Relaxed structures: P63/mmc Ti2AlN(0001) on Fddd TiSi2(111)

12 cells of Ti2AlN(0001) on 4 of TiSi2(111), with [11-20] along [01-1]; the film is strained by +0.3% and −2.5% in the plane and +0.7% along its normal. The learned potential PET-MAD placed the film on the substrate, for up to three pairs of terminations. DFT then relaxed up to 6 Å on each side of the interface, with the rest of the substrate held and the rest of the film rigid, and the same atoms of each slab alone.

The interface (24 Al, 24 N, 64 Si and 80 Ti atoms), relaxed in r2SCAN+rVV10:
192
Lattice="-3.557 4.729 0 -11.912 -9.4581 0 0 0 40.32" pbc="T T F"
Si -13.074 -5.489 6.672
Si -8.318 -5.489 6.672
Si -7.118 -0.76 6.672
Si -2.362 -0.76 6.672
Si -11.777 -7.425 7.25
Si -10.578 -2.695 7.25
Si -5.821 -2.695 7.25
Si -4.622 2.034 7.25
Ti -10.65 -5.149 7.595
Ti -9.451 -0.42 7.595
Ti -4.694 -0.42 7.595
Ti -3.495 4.309 7.595
Ti -13.033 -3.191 8.395
Ti -8.276 -3.191 8.395
Ti -7.077 1.538 8.395
Ti -2.32 1.538 8.395
Si -12.987 -5.703 9.006
Si -8.231 -5.703 9.006
Si -7.031 -0.974 9.006
Si -2.275 -0.974 9.006
Si -11.823 -8.519 9.737
Si -10.624 -3.79 9.737
Si -5.867 -3.79 9.737
Si -4.668 0.939 9.737
Si -10.694 -6.29 10.009
Si -9.494 -1.561 10.009
Si -4.738 -1.561 10.009
Si -3.538 3.168 10.009
Si -13.095 -4.315 10.983
Si -8.338 -4.315 10.983
Si -7.139 0.414 10.983
Si -2.382 0.414 10.983
Ti -13.037 -6.876 11.293
Ti -11.838 -2.147 11.293
Ti -7.081 -2.147 11.293
Ti -5.882 2.582 11.293
Ti -10.671 -4.947 12.199
Ti -9.471 -0.218 12.199
Ti -4.715 -0.218 12.199
Ti -3.515 4.511 12.199
Si -10.65 -7.469 12.523
Si -9.451 -2.74 12.523
Si -4.694 -2.74 12.523
Si -3.495 1.989 12.523
Si -13.028 -5.555 13.453
Si -8.272 -5.556 13.453
Si -7.072 -0.826 13.453
Si -2.316 -0.826 13.453
Si -11.891 -3.327 13.733
Si -7.135 -3.327 13.733
Si -5.935 1.402 13.733
Si -1.179 1.402 13.733
Si -10.712 -6.143 14.662
Si -9.513 -1.414 14.662
Si -4.756 -1.414 14.662
Si -3.557 3.315 14.662
Ti -14.249 -3.936 14.986
Ti -9.492 -3.936 14.986
Ti -8.293 0.793 14.986
Ti -3.536 0.793 14.986
Ti -13.098 -6.733 15.91
Ti -11.847 -2.039 15.921
Ti -7.12 -2.013 15.904
Ti -5.968 2.753 15.898
Si -5.912 0.187 16.138
Si -11.827 -4.588 16.229
Si -7.08 -4.545 16.22
Si -1.137 0.171 16.169
Si -3.601 2.209 17.143
Si -10.681 -7.363 17.172
Si -9.403 -2.679 17.186
Si -4.758 -2.55 17.186
Si -9.542 -5.172 17.443
Si -8.357 -0.378 17.434
Si -14.295 -5.118 17.532
Si -3.64 -0.328 17.471
Si -6.025 1.528 18.128
Si -1.295 1.513 18.138
Si -11.949 -3.253 18.263
Si -7.077 -3.215 18.364
Ti -10.704 -1.074 18.599
Ti -6.035 -0.923 18.743
Ti -11.872 -5.807 18.772
Ti -1.313 -0.939 18.793
Ti -9.239 -4.024 19.64
Ti -8.197 1.007 19.598
Ti -3.725 1.143 19.562
Ti -10.686 -8.464 19.675
Si -8.406 -1.618 20.149
Si -9.284 -6.492 20.185
Si -4.044 -1.166 20.266
Si -2.944 3.459 20.318
Si -1.28 1.529 20.417
Si -5.974 1.831 20.431
Si -11.559 -3.986 20.476
Si -6.737 -4.422 20.553
Ti -5.657 0.038 22.24
Ti -10.768 -5.809 22.268
Ti -9.764 -3.02 22.273
Ti -6.851 -2.673 22.303
Ti -2.807 0.34 22.268
Ti -11.85 -8.698 22.37
Ti -13.596 -6.257 22.383
Ti -8.009 -5.422 22.389
Ti -8.625 -0.293 22.397
Ti -4.567 2.724 22.358
Ti -12.635 -3.401 22.493
Ti -3.901 -2.378 22.453
N -12.072 -6.936 23.527
N -8.176 -3.705 23.505
N -9.952 -1.345 23.536
N -7.037 -0.98 23.489
N -4.141 -0.639 23.546
N -1.265 -0.272 23.515
N -3.018 2.096 23.511
N -9.28 -6.459 23.62
N -13.878 -4.571 23.58
N -11.032 -4.113 23.563
N -5.29 -3.352 23.553
N -5.902 1.71 23.59
Ti -10.571 -7.565 24.74
Ti -12.317 -5.22 24.723
Ti -9.483 -4.763 24.707
Ti -6.609 -4.382 24.717
Ti -11.239 -2.415 24.724
Ti -8.374 -2.029 24.689
Ti -5.502 -1.652 24.696
Ti -2.585 -1.286 24.707
Ti -7.258 0.683 24.718
Ti -4.358 1.055 24.695
Ti -1.496 1.456 24.695
Ti -3.276 3.818 24.719
Al -11.871 -8.645 26.958
Al -13.649 -6.28 26.958
Al -10.775 -5.886 26.958
Al -7.9 -5.492 26.958
Al -12.553 -3.522 26.958
Al -9.679 -3.128 26.958
Al -6.804 -2.734 26.958
Al -3.929 -2.34 26.958
Al -8.582 -0.369 26.958
Al -5.708 0.025 26.958
Al -2.833 0.419 26.958
Al -4.612 2.784 26.958
Ti -10.55 -7.587 29.173
Ti -12.328 -5.223 29.173
Ti -9.454 -4.829 29.173
Ti -6.579 -4.434 29.173
Ti -11.232 -2.464 29.173
Ti -8.358 -2.07 29.173
Ti -5.483 -1.676 29.173
Ti -2.609 -1.282 29.173
Ti -7.262 0.689 29.173
Ti -4.387 1.083 29.173
Ti -1.513 1.477 29.173
Ti -3.291 3.841 29.173
N -12.103 -6.925 30.349
N -9.228 -6.531 30.349
N -13.881 -4.561 30.349
N -11.006 -4.167 30.349
N -8.132 -3.773 30.349
N -5.257 -3.378 30.349
N -9.91 -1.408 30.349
N -7.036 -1.014 30.349
N -4.161 -0.62 30.349
N -1.287 -0.226 30.349
N -5.94 1.745 30.349
N -3.065 2.139 30.349
Ti -11.875 -8.631 31.528
Ti -13.654 -6.266 31.528
Ti -10.779 -5.872 31.528
Ti -7.905 -5.478 31.528
Ti -12.558 -3.507 31.528
Ti -9.683 -3.113 31.528
Ti -6.809 -2.719 31.528
Ti -3.934 -2.325 31.528
Ti -8.587 -0.355 31.528
Ti -5.712 0.039 31.528
Ti -2.838 0.433 31.528
Ti -4.616 2.798 31.528
Al -10.554 -7.566 33.763
Al -12.333 -5.201 33.763
Al -9.458 -4.807 33.763
Al -6.584 -4.413 33.763
Al -11.237 -2.443 33.763
Al -8.362 -2.049 33.763
Al -5.488 -1.655 33.763
Al -2.613 -1.26 33.763
Al -7.266 0.71 33.763
Al -4.391 1.104 33.763
Al -1.517 1.498 33.763
Al -3.295 3.863 33.763

The strained slab of P63/mmc Ti2AlN(0001) alone (24 Al, 24 N and 48 Ti atoms), relaxed in r2SCAN+rVV10:
96
Lattice="-3.557 4.729 0 -11.912 -9.4581 0 0 0 25.6" pbc="T T F"
Ti -11.895 -8.637 7.114
Ti -13.673 -6.272 7.114
Ti -10.799 -5.878 7.114
Ti -7.924 -5.484 7.114
Ti -12.577 -3.514 7.114
Ti -9.703 -3.12 7.114
Ti -6.828 -2.726 7.114
Ti -3.953 -2.332 7.114
Ti -8.606 -0.361 7.114
Ti -5.732 0.033 7.114
Ti -2.857 0.427 7.114
Ti -4.636 2.792 7.114
N -12.12 -6.931 8.261
N -9.245 -6.537 8.261
N -13.898 -4.566 8.261
N -11.024 -4.172 8.261
N -8.149 -3.778 8.261
N -5.275 -3.384 8.261
N -9.928 -1.413 8.261
N -7.053 -1.019 8.261
N -4.178 -0.625 8.261
N -1.304 -0.231 8.261
N -5.957 1.739 8.261
N -3.082 2.133 8.261
Ti -10.568 -7.588 9.434
Ti -12.346 -5.224 9.434
Ti -9.472 -4.83 9.434
Ti -6.597 -4.436 9.434
Ti -11.25 -2.465 9.434
Ti -8.376 -2.071 9.434
Ti -5.501 -1.677 9.434
Ti -2.626 -1.283 9.434
Ti -7.279 0.688 9.434
Ti -4.405 1.082 9.434
Ti -1.53 1.476 9.434
Ti -3.309 3.84 9.434
Al -11.888 -8.657 11.684
Al -13.666 -6.293 11.684
Al -10.792 -5.899 11.684
Al -7.917 -5.505 11.684
Al -12.57 -3.534 11.684
Al -9.696 -3.14 11.684
Al -6.821 -2.746 11.684
Al -3.947 -2.352 11.684
Al -8.6 -0.381 11.684
Al -5.725 0.013 11.684
Al -2.85 0.407 11.684
Al -4.629 2.771 11.684
Ti -10.567 -7.599 13.899
Ti -12.345 -5.235 13.899
Ti -9.471 -4.841 13.899
Ti -6.596 -4.447 13.899
Ti -11.249 -2.476 13.899
Ti -8.375 -2.082 13.899
Ti -5.5 -1.688 13.899
Ti -2.626 -1.294 13.899
Ti -7.279 0.676 13.899
Ti -4.404 1.071 13.899
Ti -1.53 1.465 13.899
Ti -3.308 3.829 13.899
N -12.12 -6.938 15.075
N -9.245 -6.543 15.075
N -13.898 -4.573 15.075
N -11.024 -4.179 15.075
N -8.149 -3.785 15.075
N -5.274 -3.391 15.075
N -9.927 -1.42 15.075
N -7.053 -1.026 15.075
N -4.178 -0.632 15.075
N -1.304 -0.238 15.075
N -5.957 1.732 15.075
N -3.082 2.127 15.075
Ti -11.892 -8.643 16.254
Ti -13.671 -6.278 16.254
Ti -10.796 -5.884 16.254
Ti -7.922 -5.49 16.254
Ti -12.575 -3.52 16.254
Ti -9.7 -3.126 16.254
Ti -6.826 -2.731 16.254
Ti -3.951 -2.337 16.254
Ti -8.604 -0.367 16.254
Ti -5.729 0.027 16.254
Ti -2.855 0.421 16.254
Ti -4.633 2.786 16.254
Al -10.571 -7.578 18.489
Al -12.35 -5.213 18.489
Al -9.475 -4.819 18.489
Al -6.601 -4.425 18.489
Al -11.254 -2.455 18.489
Al -8.379 -2.061 18.489
Al -5.505 -1.667 18.489
Al -2.63 -1.273 18.489
Al -7.283 0.698 18.489
Al -4.409 1.092 18.489
Al -1.534 1.486 18.489
Al -3.312 3.85 18.489
